Relaxed structures from a DFT study of B at the coincidence interface of Ir(111) with β-Si3N4(0001)

They can include metastable forms and reference structures, such as a clean host or a free molecule. Learned potentials proposed many of the starting structures, and made any amorphous part.

A periodic cell (BIr125N96Si72), relaxed in r2SCAN with the first 67 atoms held:
294
Lattice="13.5935 0 0 -6.7967 11.7723 0 -0.6622 -0.2067 22.9038" pbc="T T T"
Ir -0.175 1.789 1.442
Ir 5.171 1.795 1.435
Ir 10.735 1.868 1.389
Ir 0.954 4.197 1.37
Ir -2.969 6.338 1.383
Ir -3.002 11.196 1.44
Ir -0.253 11.193 1.434
Ir 9.219 4.051 1.47
Ir 7.773 6.46 1.53
Ir -0.32 6.565 1.455
Ir 2.485 6.605 1.521
Ir 5.256 11.116 1.526
Ir -1.621 4.132 1.635
Ir 3.691 4.161 1.587
Ir 6.486 4.155 1.584
Ir -4.312 8.729 1.578
Ir 1.13 8.877 1.57
Ir 3.842 8.855 1.643
Ir -5.702 11.151 1.582
Ir 2.544 11.29 1.57
Ir 2.469 1.737 1.694
Ir 7.839 1.787 1.68
Ir 5.148 6.513 1.658
Ir 6.515 8.815 1.656
Ir -1.596 8.893 1.679
Si 2.797 -0.15 20.997
N 4.523 0.003 20.964
N 11.264 1.145 21
N 2.027 1.412 20.97
N 6.979 1.462 20.963
Si 5.244 1.575 20.997
N 0.154 5.288 21.009
N 8.917 5.367 21.014
N -2.249 8.92 20.965
N 1.953 9.21 21.017
N 6.962 9.413 21.047
Si -1.275 10.36 20.984
Si -1.239 2.528 21.108
Si 9.57 3.732 21.108
N 4.636 4.958 21.062
Si -1.589 5.54 21.111
Si 5.614 6.447 21.135
Si 2.742 7.613 21.112
Si 5.185 9.518 21.121
N -2.284 3.933 21.216
N 4.514 7.858 21.194
N 8.872 -0.081 22.366
Si 10.645 0.282 22.378
Si 7.887 1.444 22.43
Si 1.595 2.211 22.436
N 4.719 2.359 22.413
N 2.426 3.825 22.381
Si 4.23 4.003 22.446
Si 1.222 5.179 22.379
Si 8.481 6.345 22.387
N 6.786 6.453 22.375
N 2.162 6.594 22.355
N -4.546 8.063 22.375
Si -2.733 8.147 22.429
Si -5.604 9.538 22.435
Si 1.342 10.043 22.408
N -0.333 10.408 22.403
N 4.593 10.528 22.363
N -4.419 10.777 22.409
N -0.151 2.511 22.5
N 9.013 2.805 22.5
N -2.12 6.487 22.5
Ir 11.984 1.031 3.631
Ir 1.074 5.698 3.63
Ir 9.278 5.69 3.643
Ir 3.861 0.974 3.738
Ir 6.497 0.975 3.738
Ir 5.148 3.348 3.748
Ir -4.327 10.395 3.74
Ir 1.109 10.447 3.734
Ir -1.62 10.473 3.733
Ir 1.075 0.996 3.793
Ir 9.282 1.038 3.799
Ir -0.253 3.351 3.783
Ir 2.431 3.35 3.817
Ir 7.91 3.371 3.78
Ir 10.621 3.372 3.795
Ir -1.611 5.704 3.779
Ir 3.774 5.715 3.78
Ir 6.528 5.687 3.782
Ir -2.966 8.037 3.804
Ir 7.907 8.032 3.765
Ir -0.248 8.052 3.769
Ir 2.438 8.08 3.768
Ir 5.17 8.063 3.817
Ir 6.554 10.423 3.798
Ir 3.841 10.457 3.755
Ir 7.903 0.233 5.924
Ir 6.522 2.585 5.935
Ir -4.357 7.27 5.941
Ir -2.987 9.63 5.948
Ir -0.262 9.641 5.946
Ir -0.271 0.204 5.998
Ir 2.445 0.218 5.971
Ir 5.17 0.226 5.985
Ir 10.634 0.206 5.969
Ir -1.62 2.556 5.951
Ir 1.088 2.567 6.001
Ir 3.809 2.566 5.97
Ir 9.267 2.596 5.985
Ir -2.985 4.944 5.971
Ir -0.24 4.927 5.965
Ir 2.452 4.938 5.966
Ir 5.149 4.918 5.969
Ir 7.883 4.947 5.981
Ir -1.604 7.267 5.953
Ir 1.129 7.284 5.973
Ir 3.8 7.283 5.998
Ir 6.526 7.273 6.008
Ir -5.691 9.63 5.97
Ir 2.457 9.641 5.962
Ir 5.184 9.638 6.014
Ir 7.888 1.831 8.126
Ir -1.602 4.158 8.146
Ir -0.243 6.501 8.134
Ir -1.622 8.829 8.114
Ir 1.097 8.852 8.14
Ir -2.971 11.187 8.126
Ir 2.479 11.215 8.133
Ir -0.181 11.267 8.14
Ir -0.244 1.795 8.169
Ir 2.486 1.76 8.224
Ir 5.194 1.795 8.173
Ir 10.639 1.813 8.155
Ir 3.805 4.145 8.18
Ir 6.541 4.142 8.18
Ir 1.101 4.162 8.202
Ir 9.268 4.161 8.2
Ir -3.033 6.538 8.187
Ir 5.147 6.48 8.192
Ir 7.909 6.506 8.222
Ir -4.336 8.834 8.197
Ir 3.797 8.849 8.189
Ir 6.52 8.842 8.227
Ir -5.696 11.218 8.216
Ir 2.425 6.502 8.347
Ir 5.183 11.166 8.259
Ir -1.663 5.828 10.242
Ir -1.483 10.416 10.168
Ir 12.133 0.93 10.332
Ir 9.274 1.016 10.282
Ir 2.468 3.339 10.335
Ir -0.277 8.036 10.287
Ir -4.326 10.445 10.346
Ir 1.152 10.389 10.348
Ir 3.942 0.913 10.395
Ir 6.722 0.998 10.422
Ir -0.226 3.26 10.419
Ir 5.217 3.294 10.41
Ir 7.961 3.37 10.392
Ir 10.7 3.433 10.392
Ir 6.533 5.71 10.392
Ir 5.092 8.03 10.352
Ir 7.905 8.071 10.379
Ir 1.181 1.058 10.489
Ir 3.815 5.566 10.473
Ir 9.219 5.783 10.494
Ir 6.611 10.363 10.51
Ir 0.977 5.637 10.578
Ir -2.93 8.207 10.561
Ir 2.321 8.017 10.665
Ir 3.804 10.412 10.761
B 10.565 0.61 11.69
N 2.129 9.667 11.983
Si 5.17 1.816 12.414
Si 9.333 3.757 12.441
Si -1.452 10.371 12.435
N 4.317 0.186 12.489
N 1.69 1.225 12.494
N 6.802 1.315 12.506
Si -1.243 2.559 12.502
N -2.433 3.862 12.491
N 0.13 5.403 12.522
N 8.978 5.419 12.525
Si -1.594 5.518 12.493
Si 5.769 6.32 12.473
Si 3.212 6.898 12.509
N 4.762 7.838 12.495
N -2.35 8.886 12.482
N 6.9 9.493 12.466
Si 5.172 9.56 12.533
Si -4.211 11.538 12.456
N 4.242 5.403 12.648
N 11.331 1.126 12.747
Si 1.505 10.198 13.674
N 9.021 0.023 13.801
Si 7.921 1.419 13.792
Si 1.436 2.279 13.816
N 2.178 3.897 13.767
N -4.611 7.88 13.814
Si -2.854 8.017 13.843
Si -5.633 9.316 13.826
N -0.275 10.309 13.752
N -0.287 2.541 13.946
N 4.699 2.627 13.876
N 8.919 2.871 13.877
Si 3.894 4.177 13.882
Si 1.139 5.329 13.87
Si 8.367 6.255 13.87
N -2.12 6.407 13.902
N 2.223 6.736 13.912
N -4.571 10.684 13.921
N 6.616 6.319 13.955
N 4.674 10.348 14.001
Si 10.77 0.166 14.052
N 4.504 0.014 15.219
N 1.974 9.291 15.16
Si -1.254 10.324 15.24
N 1.983 1.44 15.278
N 6.971 1.447 15.28
Si 5.213 1.657 15.269
Si 9.497 3.74 15.3
N -2.33 3.921 15.295
N 4.471 4.989 15.332
N 0.166 5.375 15.325
N 8.821 5.368 15.322
Si -1.604 5.546 15.326
Si 5.544 6.395 15.338
Si 2.715 7.675 15.278
N 4.493 7.834 15.282
N -2.291 8.883 15.281
N 6.976 9.288 15.306
Si -4.067 11.597 15.294
N 11.3 1.052 15.425
Si -1.278 2.506 15.364
Si 5.223 9.449 15.37
N 9.029 -0.007 16.713
Si 7.98 1.437 16.704
Si 1.511 2.316 16.717
N 4.732 2.506 16.723
N 9.01 2.884 16.747
N 2.228 3.941 16.728
Si 1.183 5.379 16.736
Si 8.312 6.229 16.742
N 2.204 6.837 16.732
N -4.563 7.852 16.734
Si -2.798 8.038 16.72
Si -5.607 9.286 16.731
Si 1.511 10.145 16.654
N -0.253 10.311 16.672
N -4.577 10.737 16.729
Si 10.791 0.173 16.814
N -0.258 2.491 16.776
Si 3.993 4.121 16.755
N -2.07 6.417 16.763
N 6.54 6.394 16.768
N 4.724 10.326 16.795
N 4.508 0.004 18.119
N 6.999 1.456 18.147
Si 5.226 1.627 18.148
N -2.274 8.889 18.147
N 2 9.281 18.117
Si -1.243 10.34 18.123
N 11.319 1.045 18.21
N 2.001 1.444 18.151
Si -1.248 2.496 18.216
Si 9.532 3.742 18.189
N -2.295 3.927 18.218
N 4.52 4.973 18.191
N 0.195 5.39 18.175
N 8.796 5.356 18.175
Si -1.573 5.55 18.2
Si 5.553 6.418 18.212
Si 2.738 7.665 18.177
N 4.504 7.846 18.213
N 6.992 9.306 18.181
Si 5.223 9.462 18.221
Si -4.057 11.593 18.152
N 9.045 -0.005 19.625
Si 10.807 0.186 19.62
Si 8.008 1.445 19.574
Si 1.52 2.32 19.585
N -0.25 2.487 19.646
N 4.741 2.495 19.584
N 9.036 2.895 19.636
N 2.251 3.943 19.645
Si 4.032 4.117 19.628
Si 1.197 5.376 19.6
Si 8.318 6.228 19.606
N -2.051 6.413 19.642
N 6.559 6.426 19.635
N 2.243 6.803 19.612
N -4.56 7.856 19.641
Si -2.787 8.031 19.581
Si -5.604 9.308 19.614
Si 1.515 10.137 19.57
N -0.242 10.329 19.554
N 4.718 10.338 19.636
N -4.556 10.735 19.584

A periodic cell (BIr125N96Si72), relaxed in r2SCAN with the first 67 atoms held:
294
Lattice="13.5935 0 0 -6.7967 11.7723 0 -0.6622 -0.2067 22.9038" pbc="T T T"
Ir -0.175 1.789 1.442
Ir 5.171 1.795 1.435
Ir 10.735 1.868 1.389
Ir 0.954 4.197 1.37
Ir -2.969 6.338 1.383
Ir -3.002 11.196 1.44
Ir -0.253 11.193 1.434
Ir 9.219 4.051 1.47
Ir 7.773 6.46 1.53
Ir -0.32 6.565 1.455
Ir 2.485 6.605 1.521
Ir 5.256 11.116 1.526
Ir -1.621 4.132 1.635
Ir 3.691 4.161 1.587
Ir 6.486 4.155 1.584
Ir -4.312 8.729 1.578
Ir 1.13 8.877 1.57
Ir 3.842 8.855 1.643
Ir -5.702 11.151 1.582
Ir 2.544 11.29 1.57
Ir 2.469 1.737 1.694
Ir 7.839 1.787 1.68
Ir 5.148 6.513 1.658
Ir 6.515 8.815 1.656
Ir -1.596 8.893 1.679
Si 2.797 -0.15 20.997
N 4.523 0.003 20.964
N 11.264 1.145 21
N 2.027 1.412 20.97
N 6.979 1.462 20.963
Si 5.244 1.575 20.997
N 0.154 5.288 21.009
N 8.917 5.367 21.014
N -2.249 8.92 20.965
N 1.953 9.21 21.017
N 6.962 9.413 21.047
Si -1.275 10.36 20.984
Si -1.239 2.528 21.108
Si 9.57 3.732 21.108
N 4.636 4.958 21.062
Si -1.589 5.54 21.111
Si 5.614 6.447 21.135
Si 2.742 7.613 21.112
Si 5.185 9.518 21.121
N -2.284 3.933 21.216
N 4.514 7.858 21.194
N 8.872 -0.081 22.366
Si 10.645 0.282 22.378
Si 7.887 1.444 22.43
Si 1.595 2.211 22.436
N 4.719 2.359 22.413
N 2.426 3.825 22.381
Si 4.23 4.003 22.446
Si 1.222 5.179 22.379
Si 8.481 6.345 22.387
N 6.786 6.453 22.375
N 2.162 6.594 22.355
N -4.546 8.063 22.375
Si -2.733 8.147 22.429
Si -5.604 9.538 22.435
Si 1.342 10.043 22.408
N -0.333 10.408 22.403
N 4.593 10.528 22.363
N -4.419 10.777 22.409
N -0.151 2.511 22.5
N 9.013 2.805 22.5
N -2.12 6.487 22.5
Ir 11.98 1.024 3.632
Ir 1.07 5.689 3.635
Ir 9.274 5.685 3.646
Ir 3.858 0.968 3.74
Ir 6.496 0.969 3.738
Ir 5.144 3.342 3.746
Ir -4.331 10.39 3.741
Ir 1.105 10.441 3.733
Ir -1.625 10.467 3.735
Ir 1.073 0.989 3.796
Ir 9.277 1.032 3.802
Ir -0.26 3.342 3.785
Ir 2.426 3.343 3.821
Ir 7.906 3.365 3.783
Ir 10.618 3.364 3.803
Ir -1.617 5.694 3.783
Ir 3.772 5.708 3.78
Ir 6.526 5.683 3.788
Ir -2.971 8.029 3.805
Ir -0.254 8.044 3.769
Ir 7.905 8.027 3.767
Ir 2.434 8.071 3.767
Ir 5.168 8.057 3.817
Ir 6.552 10.417 3.803
Ir 3.84 10.452 3.758
Ir 7.897 0.221 5.926
Ir 6.519 2.571 5.941
Ir -4.362 7.261 5.948
Ir -2.993 9.62 5.949
Ir -0.269 9.63 5.945
Ir 2.447 9.619 5.945
Ir -0.278 0.198 6.004
Ir 2.436 0.208 5.974
Ir 5.163 0.215 5.987
Ir 10.629 0.194 5.97
Ir -1.626 2.541 5.965
Ir 1.075 2.553 6.008
Ir 3.8 2.556 5.974
Ir 9.257 2.585 5.993
Ir -2.993 4.93 5.984
Ir -0.251 4.911 5.973
Ir 2.445 4.928 5.966
Ir 5.144 4.904 5.971
Ir 7.88 4.938 5.986
Ir -1.612 7.253 5.955
Ir 1.118 7.268 5.973
Ir 3.794 7.275 6.005
Ir 6.522 7.262 6.011
Ir -5.696 9.621 5.976
Ir 5.18 9.628 6.016
Ir 7.886 1.815 8.139
Ir -0.256 6.485 8.137
Ir -1.63 8.815 8.116
Ir 1.087 8.833 8.138
Ir -2.982 11.175 8.126
Ir -0.191 11.25 8.138
Ir 2.474 11.178 8.112
Ir 2.471 1.747 8.228
Ir -0.272 1.754 8.225
Ir 5.183 1.782 8.171
Ir 10.62 1.789 8.154
Ir -1.623 4.13 8.165
Ir 1.087 4.143 8.203
Ir 3.79 4.134 8.18
Ir 6.528 4.13 8.174
Ir 9.257 4.145 8.219
Ir -3.042 6.523 8.194
Ir 5.143 6.461 8.186
Ir 7.901 6.506 8.239
Ir -4.344 8.821 8.213
Ir 3.788 8.832 8.184
Ir 6.517 8.83 8.219
Ir -5.705 11.204 8.218
Ir 2.415 6.484 8.346
Ir 5.168 11.153 8.296
Ir -1.669 5.808 10.248
Ir -1.49 10.406 10.168
Ir 9.231 0.943 10.27
Ir 2.452 3.332 10.335
Ir -0.291 8.021 10.286
Ir 5.085 7.997 10.335
Ir 1.164 10.377 10.341
Ir 3.931 0.903 10.387
Ir 12.072 0.881 10.399
Ir 6.695 0.981 10.426
Ir -0.233 3.259 10.421
Ir 5.199 3.282 10.407
Ir 7.912 3.37 10.397
Ir 6.529 5.688 10.391
Ir 7.878 8.075 10.419
Ir -4.328 10.442 10.35
Ir 1.171 1.048 10.502
Ir 10.658 3.404 10.502
Ir 3.807 5.556 10.478
Ir 9.211 5.781 10.492
Ir 6.594 10.37 10.512
Ir 0.971 5.625 10.571
Ir -2.931 8.206 10.584
Ir 2.311 8.003 10.665
Ir 3.797 10.348 10.681
B 10.49 1.532 11.612
N 2.16 9.671 11.977
Si 5.178 1.843 12.412
N 6.965 9.391 12.415
Si -1.434 10.397 12.436
N 4.33 0.211 12.487
N 1.702 1.247 12.507
N 6.815 1.354 12.501
Si -1.12 2.705 12.537
Si 9.388 3.826 12.48
N 0.168 5.463 12.533
N 8.975 5.46 12.531
Si -1.548 5.604 12.507
Si 5.789 6.331 12.472
Si 3.23 6.913 12.509
N 4.777 7.844 12.479
N -2.339 8.916 12.494
Si 5.217 9.556 12.469
Si -4.198 11.56 12.454
N -2.364 3.967 12.567
N 4.261 5.418 12.648
N 11.406 1.268 12.655
N 9.061 0.059 13.748
Si 1.538 10.227 13.654
N -0.248 10.339 13.748
Si 7.947 1.444 13.778
Si 1.488 2.305 13.833
N 2.209 3.926 13.774
N -4.582 7.898 13.84
Si -5.6 9.322 13.821
Si 10.813 0.215 13.927
N 4.716 2.65 13.88
N 8.956 2.898 13.877
Si 3.921 4.204 13.886
Si 1.169 5.357 13.881
Si 8.381 6.283 13.886
N -2.089 6.455 13.922
N 2.251 6.76 13.917
Si -2.832 8.051 13.861
N 4.746 10.4 13.92
N -4.562 10.705 13.916
N -0.22 2.605 13.989
N 6.632 6.346 13.958
N 2.003 9.325 15.15
N 4.526 0.034 15.215
Si -1.229 10.349 15.24
N 2.017 1.458 15.289
N 6.995 1.47 15.268
Si 5.234 1.677 15.265
Si 9.521 3.762 15.313
N -2.306 3.946 15.31
N 4.492 5.017 15.337
N 0.187 5.403 15.33
N 8.836 5.386 15.33
Si -1.58 5.573 15.335
Si 5.559 6.428 15.338
Si 2.736 7.706 15.275
N 4.513 7.874 15.262
N -2.274 8.915 15.294
N 6.995 9.311 15.289
Si 5.245 9.491 15.326
Si -4.045 11.611 15.294
N 11.323 1.069 15.353
Si -1.254 2.528 15.368
Si 1.532 10.168 16.647
N 9.045 0.016 16.693
Si 7.995 1.453 16.698
Si 1.528 2.331 16.724
N 4.751 2.524 16.72
N 9.028 2.898 16.748
N 2.244 3.958 16.73
Si 1.201 5.4 16.739
Si 8.324 6.247 16.749
N 2.221 6.86 16.727
N -4.551 7.87 16.738
Si -2.785 8.059 16.726
Si -5.596 9.303 16.724
N -0.233 10.33 16.674
N -4.563 10.751 16.726
Si 10.807 0.197 16.762
N -0.243 2.498 16.784
Si 4.009 4.139 16.755
N -2.057 6.437 16.77
N 6.552 6.418 16.771
N 4.742 10.351 16.76
N 4.519 0.015 18.117
N 7.01 1.466 18.14
Si 5.237 1.639 18.144
N 2.014 9.299 18.113
Si -1.231 10.352 18.123
N 11.324 1.055 18.184
N 2.013 1.454 18.155
Si -1.241 2.503 18.216
Si 9.542 3.753 18.194
N -2.285 3.938 18.222
N 4.53 4.986 18.194
N 0.206 5.403 18.174
N 8.803 5.366 18.178
Si -1.563 5.562 18.203
Si 5.56 6.434 18.212
Si 2.747 7.682 18.176
N 4.512 7.863 18.204
N -2.264 8.903 18.153
N 6.999 9.321 18.17
Si 5.23 9.482 18.2
Si -4.047 11.602 18.152
N 9.05 0.002 19.619
Si 10.813 0.194 19.603
Si 8.011 1.45 19.573
Si 1.524 2.325 19.588
N -0.247 2.489 19.648
N 4.747 2.5 19.583
N 9.04 2.9 19.635
N 2.255 3.949 19.645
Si 4.037 4.122 19.627
Si 1.202 5.383 19.601
Si 8.321 6.234 19.609
N -2.048 6.419 19.643
N 6.562 6.434 19.637
N 2.249 6.811 19.608
N -4.558 7.862 19.639
Si -2.785 8.037 19.581
Si -5.604 9.315 19.61
Si 1.522 10.145 19.57
N -0.236 10.336 19.557
N 4.725 10.347 19.625
N -4.553 10.74 19.581

A periodic cell (BIr125N96Si72), relaxed in r2SCAN with the first 67 atoms held:
294
Lattice="13.5935 0 0 -6.7967 11.7723 0 -0.6622 -0.2067 22.9038" pbc="T T T"
Ir -0.175 1.789 1.442
Ir 5.171 1.795 1.435
Ir 10.735 1.868 1.389
Ir 0.954 4.197 1.37
Ir -2.969 6.338 1.383
Ir -3.002 11.196 1.44
Ir -0.253 11.193 1.434
Ir 9.219 4.051 1.47
Ir 7.773 6.46 1.53
Ir -0.32 6.565 1.455
Ir 2.485 6.605 1.521
Ir 5.256 11.116 1.526
Ir -1.621 4.132 1.635
Ir 3.691 4.161 1.587
Ir 6.486 4.155 1.584
Ir -4.312 8.729 1.578
Ir 1.13 8.877 1.57
Ir 3.842 8.855 1.643
Ir -5.702 11.151 1.582
Ir 2.544 11.29 1.57
Ir 2.469 1.737 1.694
Ir 7.839 1.787 1.68
Ir 5.148 6.513 1.658
Ir 6.515 8.815 1.656
Ir -1.596 8.893 1.679
Si 2.797 -0.15 20.997
N 4.523 0.003 20.964
N 11.264 1.145 21
N 2.027 1.412 20.97
N 6.979 1.462 20.963
Si 5.244 1.575 20.997
N 0.154 5.288 21.009
N 8.917 5.367 21.014
N -2.249 8.92 20.965
N 1.953 9.21 21.017
N 6.962 9.413 21.047
Si -1.275 10.36 20.984
Si -1.239 2.528 21.108
Si 9.57 3.732 21.108
N 4.636 4.958 21.062
Si -1.589 5.54 21.111
Si 5.614 6.447 21.135
Si 2.742 7.613 21.112
Si 5.185 9.518 21.121
N -2.284 3.933 21.216
N 4.514 7.858 21.194
N 8.872 -0.081 22.366
Si 10.645 0.282 22.378
Si 7.887 1.444 22.43
Si 1.595 2.211 22.436
N 4.719 2.359 22.413
N 2.426 3.825 22.381
Si 4.23 4.003 22.446
Si 1.222 5.179 22.379
Si 8.481 6.345 22.387
N 6.786 6.453 22.375
N 2.162 6.594 22.355
N -4.546 8.063 22.375
Si -2.733 8.147 22.429
Si -5.604 9.538 22.435
Si 1.342 10.043 22.408
N -0.333 10.408 22.403
N 4.593 10.528 22.363
N -4.419 10.777 22.409
N -0.151 2.511 22.5
N 9.013 2.805 22.5
N -2.12 6.487 22.5
Ir 11.977 1.03 3.635
Ir 1.07 5.695 3.632
Ir 9.271 5.688 3.645
Ir 3.861 0.974 3.738
Ir 6.495 0.975 3.743
Ir 5.145 3.347 3.744
Ir -4.333 10.4 3.745
Ir 1.106 10.449 3.736
Ir -1.626 10.468 3.739
Ir 1.068 0.994 3.79
Ir 9.276 1.036 3.806
Ir -0.264 3.346 3.785
Ir 2.426 3.344 3.823
Ir 7.9 3.369 3.787
Ir 10.616 3.366 3.807
Ir -1.62 5.7 3.784
Ir 3.775 5.714 3.78
Ir 6.522 5.686 3.792
Ir -2.977 8.036 3.8
Ir -0.253 8.049 3.767
Ir 7.906 8.03 3.768
Ir 2.436 8.08 3.769
Ir 5.171 8.065 3.817
Ir 6.549 10.422 3.802
Ir 3.838 10.456 3.763
Ir 7.899 0.23 5.934
Ir -1.617 7.266 5.947
Ir -0.269 9.637 5.945
Ir -0.285 0.194 5.987
Ir 2.434 0.213 5.966
Ir 5.161 0.222 5.989
Ir 10.628 0.206 5.982
Ir -1.63 2.547 5.977
Ir 1.076 2.559 5.999
Ir 3.806 2.559 5.974
Ir 6.539 2.57 5.972
Ir 9.26 2.59 6.004
Ir -3.001 4.937 5.98
Ir -0.257 4.921 5.968
Ir 2.445 4.933 5.958
Ir 5.151 4.905 5.972
Ir 7.882 4.939 5.989
Ir -4.363 7.266 5.954
Ir 1.118 7.286 5.964
Ir 3.793 7.28 6.012
Ir 6.527 7.267 6.013
Ir -5.696 9.623 5.975
Ir -2.994 9.626 5.952
Ir 2.453 9.645 5.964
Ir 5.181 9.629 6.016
Ir -0.27 6.497 8.116
Ir -1.634 8.835 8.114
Ir 1.092 8.856 8.136
Ir -2.993 11.186 8.126
Ir 2.471 11.209 8.146
Ir -0.198 11.257 8.14
Ir -0.263 1.726 8.21
Ir 2.46 1.766 8.233
Ir 5.179 1.789 8.177
Ir 7.907 1.8 8.183
Ir 10.643 1.793 8.216
Ir -1.615 4.147 8.158
Ir 1.092 4.126 8.152
Ir 3.791 4.134 8.173
Ir 6.53 4.133 8.189
Ir 9.254 4.16 8.221
Ir -3.04 6.528 8.197
Ir 5.16 6.466 8.184
Ir -4.351 8.827 8.227
Ir 3.794 8.847 8.184
Ir 6.518 8.845 8.223
Ir -5.714 11.21 8.215
Ir 2.45 6.495 8.267
Ir 7.905 6.52 8.26
Ir 5.168 11.165 8.317
Ir -1.507 10.435 10.167
Ir 9.28 1.001 10.324
Ir -1.663 5.842 10.283
Ir 5.084 8.004 10.336
Ir -0.297 8.065 10.284
Ir -4.341 10.456 10.344
Ir 3.908 0.924 10.397
Ir 6.7 0.989 10.436
Ir -0.315 3.244 10.393
Ir 5.182 3.294 10.407
Ir 2.412 3.386 10.405
Ir 7.932 3.363 10.422
Ir 10.655 3.431 10.417
Ir 6.534 5.691 10.392
Ir 1.025 5.789 10.352
Ir 1.151 10.404 10.356
Ir 11.89 0.929 10.469
Ir 1.163 1.036 10.483
Ir 3.825 5.586 10.467
Ir 9.213 5.807 10.5
Ir 7.844 8.109 10.487
Ir 6.572 10.419 10.507
Ir 2.331 8.031 10.648
Ir -2.931 8.213 10.574
Ir 3.783 10.355 10.667
B 0.75 4.277 11.709
N 2.166 9.671 11.963
Si 5.171 1.825 12.408
N 7.016 9.303 12.37
Si 5.252 9.519 12.444
Si -1.436 10.383 12.434
N 4.319 0.195 12.495
N 11.562 1.06 12.505
N 1.676 1.216 12.508
N 6.805 1.331 12.506
Si -1.207 2.538 12.506
N -2.422 3.832 12.517
Si 9.343 3.752 12.452
N 9.009 5.418 12.536
Si -1.616 5.47 12.517
Si 5.787 6.303 12.475
Si 3.228 6.9 12.505
N 4.782 7.818 12.476
N -2.332 8.895 12.49
Si -4.208 11.542 12.455
N 0.158 5.155 12.689
N 4.25 5.4 12.659
Si 1.542 10.217 13.645
N 9.068 0.04 13.693
N -0.246 10.32 13.745
Si 10.852 0.198 13.787
Si 7.947 1.412 13.779
Si 1.457 2.253 13.843
N 2.215 3.887 13.836
N -4.559 7.856 13.839
Si -2.808 8.01 13.85
Si -5.578 9.277 13.818
N 4.721 2.626 13.882
N 8.932 2.869 13.883
Si 3.935 4.174 13.896
Si 8.391 6.244 13.879
N -2.044 6.408 13.912
N 2.225 6.742 13.918
N 4.754 10.347 13.885
N -4.563 10.676 13.915
N -0.247 2.577 13.956
Si 1.203 5.319 14.024
N 6.638 6.316 13.956
N 2.004 9.31 15.145
N 4.523 0.007 15.216
Si -1.226 10.324 15.236
N 11.313 1.042 15.278
N 2.005 1.427 15.295
N 6.991 1.435 15.27
Si 5.235 1.649 15.267
Si -1.265 2.492 15.339
Si 9.517 3.734 15.305
N -2.309 3.921 15.302
N 4.493 4.996 15.342
N 8.841 5.362 15.331
Si 5.563 6.405 15.337
Si 2.737 7.694 15.281
N 4.511 7.845 15.256
N -2.26 8.879 15.286
N 7.001 9.278 15.276
Si 5.246 9.467 15.303
Si -4.047 11.584 15.294
N 0.186 5.392 15.405
Si -1.584 5.541 15.354
Si 1.532 10.157 16.642
N 9.044 0.001 16.674
Si 10.808 0.185 16.707
Si 7.995 1.435 16.696
Si 1.519 2.312 16.725
N 4.751 2.505 16.719
N 9.026 2.881 16.748
N 2.243 3.943 16.747
Si 8.327 6.23 16.746
N 2.226 6.849 16.738
N -4.55 7.853 16.735
Si -2.786 8.042 16.724
Si -5.597 9.283 16.72
N -0.233 10.312 16.672
N 4.746 10.337 16.735
N -4.562 10.73 16.727
N -0.251 2.479 16.764
Si 4.012 4.12 16.762
Si 1.208 5.39 16.795
N -2.064 6.418 16.776
N 6.555 6.403 16.769
N 4.518 0.004 18.116
N 7.01 1.454 18.14
Si 5.238 1.626 18.146
N -2.265 8.892 18.149
N 2.016 9.294 18.112
Si -1.23 10.341 18.121
N 11.32 1.041 18.15
N 2.008 1.442 18.155
Si -1.245 2.489 18.201
Si 9.541 3.742 18.191
N -2.285 3.927 18.22
N 4.532 4.978 18.195
N 0.202 5.397 18.205
N 8.803 5.355 18.179
Si -1.569 5.55 18.213
Si 5.562 6.428 18.211
Si 2.754 7.68 18.181
N 4.516 7.858 18.201
N 6.999 9.313 18.166
Si 5.23 9.48 18.188
Si -4.048 11.59 18.152
N 9.051 0 19.614
Si 10.815 0.194 19.588
Si 8.012 1.446 19.573
Si 1.52 2.319 19.587
N -0.252 2.481 19.64
N 4.747 2.495 19.581
N 9.04 2.895 19.636
Si 4.038 4.117 19.629
Si 1.207 5.379 19.618
Si 8.321 6.229 19.607
N -2.053 6.416 19.646
N 6.562 6.43 19.636
N 2.254 6.807 19.611
N -4.56 7.858 19.637
Si -2.787 8.035 19.582
Si -5.606 9.311 19.609
Si 1.523 10.143 19.569
N -0.236 10.331 19.555
N 4.727 10.345 19.617
N -4.553 10.735 19.583
N 2.256 3.944 19.65
